Relaxed structures: Pm-3m CoAl(100) on Pm-3m ScF3(100)

4 cells of CoAl(100) on 2 of ScF3(100), with [001] along [011]; the film is strained by +1.2% and +1.2% in the plane and −0.4% along its normal. The learned potential PET-MAD placed the film on the substrate, for up to three pairs of terminations. DFT then relaxed up to 6 Å on each side of the interface, with the rest of the substrate held and the rest of the film rigid, and the same atoms of each slab alone.

The interface (20 Al, 20 Co, 30 F and 10 Sc atoms), relaxed in r2SCAN+rVV10:
80
Lattice="4.0316 4.0316 0 -4.0316 4.0316 0 0 0 46.08" pbc="T T F"
F 0.011 0.033 6.622
F 1.966 4.043 8.534
Sc 4.031 4.031 8.451
F -0.019 5.997 8.527
F 0.006 2.064 8.553
F -1.969 4.018 8.554
Sc -0.001 4.03 8.752
F 4.026 4.034 10.646
F 0.004 4.041 10.675
Sc 0 0 12.667
F 0 2.016 12.667
F -2.016 4.032 12.667
Sc 0 4.032 12.667
F 2.016 4.032 12.667
F 0 6.047 12.667
F 0 0 14.683
F 0 4.032 14.683
Sc 0 0 16.699
F 0 2.016 16.699
F -2.016 4.032 16.699
Sc 0 4.032 16.699
F 2.016 4.032 16.699
F 0 6.047 16.699
F 0 0 18.715
F 0 4.032 18.715
Sc 0 0 20.73
F 0 2.016 20.73
F -2.016 4.032 20.73
Sc 0 4.032 20.73
F 2.016 4.032 20.73
F 0 6.047 20.73
F 3.77 3.777 22.738
F 0.249 4.294 22.72
F 0.214 2.026 24.023
F -2.033 4.308 24.021
Sc -0.134 3.934 24.633
Sc 0.088 0.118 24.663
F 1.991 4.039 25.004
F -0.031 6.057 25.005
F -1.438 2.649 25.579
Co 1.81 3.896 26.985
Co -0.184 5.889 26.986
Co -0.372 1.892 27.064
Co -2.19 3.711 27.064
Al 1.767 1.818 28.185
Al -0.193 3.889 28.317
Al 3.818 3.869 28.265
Al 1.742 5.824 28.401
Co -0.218 1.831 29.736
Co 1.793 3.823 29.732
Co -2.251 3.865 29.736
Co -0.26 5.875 29.732
Al 1.778 1.829 31.113
Al -0.234 3.849 31.11
Al 3.801 3.853 31.111
Al 1.782 5.865 31.116
Co -0.234 1.833 32.52
Co -2.25 3.849 32.52
Co 1.782 3.849 32.52
Co -0.234 5.865 32.52
Al 1.782 1.833 33.923
Al -0.234 3.849 33.923
Al 3.797 3.849 33.923
Al 1.782 5.865 33.923
Co -0.233 1.833 35.316
Co -2.249 3.849 35.316
Co 1.783 3.849 35.316
Co -0.233 5.865 35.316
Al 1.781 1.832 36.695
Al -0.234 3.848 36.695
Al 3.797 3.848 36.695
Al 1.781 5.864 36.695
Co -0.235 1.831 38.145
Co -2.25 3.847 38.145
Co 1.781 3.847 38.145
Co -0.235 5.863 38.145
Al 1.779 1.833 39.447
Al -0.236 3.848 39.447
Al 3.795 3.848 39.447
Al 1.779 5.864 39.447

The strained slab of Pm-3m CoAl(100) alone (20 Al and 20 Co atoms), relaxed in r2SCAN+rVV10:
40
Lattice="4.0316 4.0316 0 -4.0316 4.0316 0 0 0 25.6" pbc="T T F"
Co -0.235 1.847 6.619
Co -2.251 3.863 6.619
Co 1.781 3.863 6.619
Co -0.235 5.878 6.619
Al 1.781 1.847 7.863
Al -0.235 3.863 7.863
Al 3.796 3.863 7.863
Al 1.781 5.878 7.863
Co -0.235 1.847 9.313
Co -2.251 3.863 9.313
Co 1.781 3.863 9.313
Co -0.235 5.879 9.313
Al 1.781 1.847 10.684
Al -0.235 3.863 10.684
Al 3.796 3.863 10.684
Al 1.781 5.879 10.684
Co -0.235 1.847 12.093
Co -2.251 3.863 12.093
Co 1.781 3.863 12.093
Co -0.235 5.879 12.093
Al 1.781 1.847 13.495
Al -0.235 3.863 13.495
Al 3.796 3.863 13.495
Al 1.781 5.879 13.495
Co -0.234 1.847 14.889
Co -2.25 3.863 14.889
Co 1.782 3.863 14.889
Co -0.234 5.878 14.889
Al 1.781 1.846 16.267
Al -0.235 3.862 16.267
Al 3.796 3.862 16.267
Al 1.78 5.878 16.267
Co -0.236 1.845 17.718
Co -2.252 3.861 17.718
Co 1.78 3.861 17.718
Co -0.236 5.877 17.718
Al 1.778 1.846 19.02
Al -0.237 3.862 19.02
Al 3.794 3.862 19.02
Al 1.778 5.878 19.02

The interface (20 Al, 20 Co, 30 F and 10 Sc atoms), relaxed in r2SCAN+rVV10:
80
Lattice="4.0316 4.0316 0 -4.0316 4.0316 0 0 0 48" pbc="T T F"
F 0.011 0.033 6.828
F 1.966 4.043 8.74
Sc 4.031 4.031 8.657
F -0.019 5.997 8.733
F 0.006 2.064 8.759
F -1.969 4.018 8.76
Sc -0.001 4.03 8.958
F 0.004 4.041 10.881
F 4.026 4.034 10.852
Sc 0 0 12.873
F 0 2.016 12.873
F -2.016 4.032 12.873
Sc 0 4.032 12.873
F 2.016 4.032 12.873
F 0 6.047 12.873
F 0 0 14.889
F 0 4.032 14.889
Sc 0 0 16.905
F 0 2.016 16.905
F -2.016 4.032 16.905
Sc 0 4.032 16.905
F 2.016 4.032 16.905
F 0 6.047 16.905
F 0 0 18.921
F 0 4.032 18.921
Sc 0 0 20.937
F 0 2.016 20.937
F -2.016 4.032 20.937
Sc 0 4.032 20.937
F 2.016 4.032 20.937
F 0 6.047 20.937
F 0 4.032 22.93
F 0.001 0 22.97
Sc 0.001 4.033 24.901
F 0.035 2.018 24.978
F -2.014 3.998 24.978
F 2.015 4.068 24.978
F -0.034 6.048 24.978
Sc 0.001 0.001 25.051
F 0.002 4.033 26.909
Al 0.002 0.001 28.347
Al -2.014 2.017 28.724
Al 0.002 4.033 28.673
Al -2.013 6.049 28.724
Co 0.002 2.011 29.982
Co -2.019 4.033 29.982
Co 2.024 4.033 29.982
Co 0.002 6.054 29.982
Al -4.029 4.033 31.404
Al 0.002 4.033 31.437
Al -2.014 2.017 31.452
Al -2.013 6.049 31.452
Co 0.002 2.014 32.834
Co -2.017 4.033 32.834
Co 2.021 4.033 32.834
Co 0.002 6.052 32.834
Al -2.014 2.017 34.232
Al -4.029 4.033 34.232
Al 0.002 4.033 34.232
Al -2.013 6.049 34.232
Co 0.002 2.017 35.635
Co -2.014 4.033 35.635
Co 2.018 4.033 35.635
Co 0.002 6.049 35.635
Al 0.002 0.001 37.028
Al -2.014 2.017 37.028
Al 2.017 2.017 37.028
Al 0.002 4.033 37.028
Co 0.002 2.017 38.404
Co -2.013 4.033 38.404
Co 2.018 4.033 38.404
Co 0.002 6.048 38.404
Al 0.001 0.001 39.848
Al -2.015 2.017 39.848
Al 2.017 2.017 39.848
Al 0.001 4.032 39.848
Co 0.001 2.016 41.093
Co -2.014 4.032 41.093
Co 2.017 4.032 41.093
Co 0.001 6.048 41.093

The strained slab of Pm-3m CoAl(100) alone (20 Al and 20 Co atoms), relaxed in r2SCAN+rVV10:
40
Lattice="4.0316 4.0316 0 -4.0316 4.0316 0 0 0 25.6" pbc="T T F"
Al -2.012 2.017 6.569
Al -4.027 4.033 6.57
Al 0.004 4.033 6.568
Al -2.012 6.049 6.569
Co 0.004 2.018 7.869
Co -2.011 4.033 7.869
Co 2.02 4.033 7.869
Co 0.004 6.049 7.869
Al -2.012 2.017 9.339
Al -4.027 4.033 9.339
Al 0.004 4.033 9.339
Al -2.012 6.049 9.339
Co 0.004 2.017 10.737
Co -2.012 4.033 10.737
Co 2.02 4.033 10.737
Co 0.004 6.049 10.737
Al -2.012 2.017 12.133
Al -4.027 4.033 12.133
Al 0.004 4.033 12.133
Al -2.012 6.049 12.133
Co 0.004 2.017 13.535
Co -2.012 4.033 13.535
Co 2.02 4.033 13.535
Co 0.004 6.049 13.535
Al -2.012 2.017 14.928
Al -4.028 4.033 14.928
Al 0.003 4.033 14.928
Al -2.012 6.049 14.928
Co 0.004 2.017 16.305
Co -2.012 4.033 16.305
Co 2.02 4.033 16.305
Co 0.004 6.049 16.305
Al -2.013 2.017 17.749
Al -4.029 4.033 17.749
Al 0.003 4.033 17.749
Al -2.013 6.049 17.749
Co 0.003 2.017 18.994
Co -2.013 4.032 18.994
Co 2.019 4.032 18.994
Co 0.003 6.048 18.994
